Relaxed surfaces of Hf2ZrN2 (R-3m)

Miller indices refer to the conventional cell with roughly a = 3.2 Å, c = 23.3 Å. A slab's termination, or an adsorbate's site, needn't be the most stable one. Unless it was free, the lattice is the bulk crystal's, which may come from another functional.

A (01-15) slab (6 Hf, 6 N and 3 Zr atoms), relaxed in RPBE:
15
Lattice="3.263 0 0 1.6315 9.1556 0 0 0 20.365" pbc="T T F"
N 3.264 4.985 7.629
Hf 1.632 6.446 7.607
N 3.263 1.686 7.79
Zr 1.632 3.345 7.917
Hf 1.631 0.225 8.05
Hf 3.264 5.147 10.002
N 1.632 3.528 10.103
Zr 3.263 1.887 10.182
N 1.631 0.247 10.262
Hf 1.631 7.784 10.363
Hf 1.632 3.55 12.315
Zr 1.632 0.429 12.448
N 3.263 2.089 12.575
N 1.631 7.946 12.736
Hf 3.262 6.485 12.758

A (01-15) slab with N added as an adsorbate (12 Hf, 13 N and 6 Zr atoms), relaxed in RPBE with the first 16 atoms held:
31
Lattice="6.526 0 0 1.6315 9.1556 0 0 0 20.365" pbc="T T F"
N 3.264 4.985 6.379
N 6.527 4.985 6.379
Hf 1.632 6.446 6.357
Hf 4.895 6.446 6.357
N 3.263 1.686 6.54
N 6.526 1.686 6.54
Zr 1.632 3.345 6.667
Zr 4.895 3.345 6.667
Hf 1.631 0.225 6.8
Hf 4.894 0.225 6.8
Hf 3.264 5.147 8.752
Hf 6.527 5.147 8.752
Zr 3.263 1.887 8.932
Zr 6.526 1.887 8.932
N 1.632 3.528 8.853
N 4.895 3.528 8.853
N 1.636 0.245 9.045
N 4.891 0.241 9.045
Hf 1.634 7.774 9.124
Hf 4.897 7.776 9.152
Hf 4.899 3.553 11.012
Zr 1.642 0.441 11.209
Zr 4.887 0.417 11.209
Hf 1.635 3.66 11.153
N 3.263 2.078 11.294
N 6.528 2.079 11.292
N 1.634 8.034 11.404
N 4.896 8.018 11.509
Hf 3.199 6.423 11.61
Hf 6.595 6.419 11.609
N 1.634 5.289 12.404

A (01-15) slab with C added as an adsorbate (1 C, 12 Hf, 12 N and 6 Zr atoms), relaxed in RPBE with the first 16 atoms held:
31
Lattice="6.526 0 0 1.6315 9.1556 0 0 0 20.365" pbc="T T F"
N 3.264 4.985 6.379
N 6.527 4.985 6.379
Hf 1.632 6.446 6.357
Hf 4.895 6.446 6.357
N 3.263 1.686 6.54
N 6.526 1.686 6.54
Zr 1.632 3.345 6.667
Zr 4.895 3.345 6.667
Hf 1.631 0.225 6.8
Hf 4.894 0.225 6.8
Hf 3.264 5.147 8.752
Hf 6.527 5.147 8.752
Zr 3.263 1.887 8.932
Zr 6.526 1.887 8.932
N 1.632 3.528 8.853
N 4.895 3.528 8.853
N 4.887 0.241 9.047
N 1.641 0.243 9.05
Hf 1.634 7.791 9.11
Hf 4.895 7.777 9.151
Hf 4.898 3.553 11.03
Zr 1.64 0.428 11.211
Zr 4.889 0.421 11.212
Hf 1.632 3.606 11.157
N 3.28 2.06 11.288
N 6.511 2.06 11.297
N 1.635 8.034 11.395
N 4.895 8.02 11.522
Hf 3.197 6.445 11.634
Hf 6.605 6.445 11.634
C 1.636 5.245 12.465

A (01-15) slab with C added as an adsorbate (1 C, 12 Hf, 12 N and 6 Zr atoms), relaxed in RPBE with the first 16 atoms held:
31
Lattice="6.526 0 0 1.6315 9.1556 0 0 0 20.365" pbc="T T F"
N 3.264 4.985 6.379
N 6.527 4.985 6.379
Hf 1.632 6.446 6.357
Hf 4.895 6.446 6.357
N 3.263 1.686 6.54
N 6.526 1.686 6.54
Zr 1.632 3.345 6.667
Zr 4.895 3.345 6.667
Hf 1.631 0.225 6.8
Hf 4.894 0.225 6.8
Hf 3.264 5.147 8.752
Hf 6.527 5.147 8.752
Zr 3.263 1.887 8.932
Zr 6.526 1.887 8.932
N 1.632 3.528 8.853
N 4.895 3.528 8.853
N 1.622 0.258 8.998
N 4.905 0.254 8.996
Hf 1.636 7.787 9.096
Hf 4.896 7.798 9.095
Hf 1.598 3.542 11.102
Hf 4.929 3.536 11.103
Zr 1.638 0.432 11.182
Zr 4.889 0.443 11.175
N 6.531 1.927 11.224
N 3.262 2.029 11.351
Hf 3.265 6.529 11.502
Hf 6.524 6.625 11.508
N 1.696 7.974 11.5
N 4.832 7.975 11.528
C 6.526 4.657 12.06

A (01-15) slab with O added as an adsorbate (12 Hf, 12 N, 1 O and 6 Zr atoms), relaxed in RPBE with the first 16 atoms held:
31
Lattice="6.526 0 0 1.6315 9.1556 0 0 0 20.365" pbc="T T F"
N 3.264 4.985 6.379
N 6.527 4.985 6.379
Hf 1.632 6.446 6.357
Hf 4.895 6.446 6.357
N 3.263 1.686 6.54
N 6.526 1.686 6.54
Zr 1.632 3.345 6.667
Zr 4.895 3.345 6.667
Hf 1.631 0.225 6.8
Hf 4.894 0.225 6.8
Hf 3.264 5.147 8.752
Hf 6.527 5.147 8.752
Zr 3.263 1.887 8.932
Zr 6.526 1.887 8.932
N 1.632 3.528 8.853
N 4.895 3.528 8.853
N 4.895 0.245 9.026
N 1.634 0.25 9.028
Hf 1.637 7.762 9.132
Hf 4.901 7.775 9.139
Hf 4.898 3.552 11.019
Hf 1.635 3.666 11.118
Zr 1.644 0.448 11.2
Zr 4.888 0.419 11.196
N 3.25 2.098 11.303
N 6.546 2.095 11.295
N 1.635 8.011 11.421
N 4.898 7.982 11.497
Hf 3.24 6.443 11.559
Hf 6.559 6.437 11.554
O 1.636 5.297 12.419
